Relaxed structures: Sr2SbBr

In Sr2SbBr, a fraction x of the Sb atoms was replaced by As. Every composition used one cell of 12 atoms with 3 of these sites, and the atoms and the lattice relaxed.

Sr2SbBr (started in R-3m), relaxed in optB88-vdW (CP2K):
{"group": "C2/m", "cell": {"a": 8.309, "b": 4.796, "c": 7.876, "beta": 110.61}, "sites": [["Br", "2d", 0, 0.5, 0.5], ["Sb", "2a", 0, 0, 0], ["Sr", "4i", 0.243, 0.5, 0.2287]]}

Sr6Sb2AsBr3 (C2/m), relaxed in PBEsol (our DFT code):
{"group": "C2/m", "cell": {"a": 8.068, "b": 13.992, "c": 7.772, "beta": 110.17}, "sites": [["As", "2a", 0, 0, 0], ["Br", "2d", 0, 0.5, 0.5], ["Br", "4h", 0, 0.1625, 0.5], ["Sb", "4g", 0, 0.3327, 0], ["Sr", "4i", 0.2464, 0, 0.7778], ["Sr", "8j", 0.2344, 0.1597, 0.2245]]}

Sr6Sb2AsBr3 (C2/m), relaxed in optB88-vdW (CP2K):
{"group": "C2/m", "cell": {"a": 8.164, "b": 14.156, "c": 7.874, "beta": 110.15}, "sites": [["As", "2a", 0, 0, 0], ["Br", "2d", 0, 0.5, 0.5], ["Br", "4h", 0, 0.1632, 0.5], ["Sb", "4g", 0, 0.3328, 0], ["Sr", "4i", 0.2466, 0, 0.7785], ["Sr", "8j", 0.2343, 0.1599, 0.2238]]}

Sr6SbAs2Br3 (C2/m), relaxed in PBEsol (our DFT code):
{"group": "C2/m", "cell": {"a": 7.928, "b": 13.735, "c": 7.767, "beta": 109.88}, "sites": [["As", "4g", 0, 0.1664, 0], ["Br", "2c", 0, 0, 0.5], ["Br", "4h", 0, 0.3321, 0.5], ["Sb", "2b", 0, 0.5, 0], ["Sr", "4i", 0.2267, 0, 0.22], ["Sr", "8j", 0.2461, 0.3267, 0.2186]]}

Sr6SbAs2Br3 (C2/m), relaxed in optB88-vdW (CP2K):
{"group": "C2/m", "cell": {"a": 8.018, "b": 13.89, "c": 7.868, "beta": 109.86}, "sites": [["As", "4g", 0, 0.1664, 0], ["Br", "2c", 0, 0, 0.5], ["Br", "4h", 0, 0.3323, 0.5], ["Sb", "2b", 0, 0.5, 0], ["Sr", "4i", 0.2266, 0, 0.2193], ["Sr", "8j", 0.2459, 0.3268, 0.2179]]}

Sr2AsBr (C2/m), relaxed in r2SCAN (our DFT code) (doubtful: two programs disagree under PBEsol):
{"group": "C2/m", "cell": {"a": 7.885, "b": 4.552, "c": 7.86, "beta": 109.57}, "sites": [["As", "2a", 0, 0, 0], ["Br", "2d", 0, 0.5, 0.5], ["Sr", "4i", 0.2378, 0.5, 0.2128]]}

Sr2AsBr (started in C2/m), relaxed in PBEsol (our DFT code) (doubtful: two programs disagree under PBEsol):
{"group": "R-3m", "cell": {"a": 4.496, "c": 21.881}, "sites": [["As", "3a", 0, 0, 0], ["Br", "3b", 0, 0, 0.5], ["Sr", "6c", 0, 0, 0.2616]]}

Sr2AsBr (C2/m), relaxed in optB88-vdW (CP2K):
{"group": "C2/m", "cell": {"a": 7.872, "b": 4.545, "c": 7.844, "beta": 109.56}, "sites": [["As", "2a", 0, 0, 0], ["Br", "2d", 0, 0.5, 0.5], ["Sr", "4i", 0.2381, 0.5, 0.2143]]}
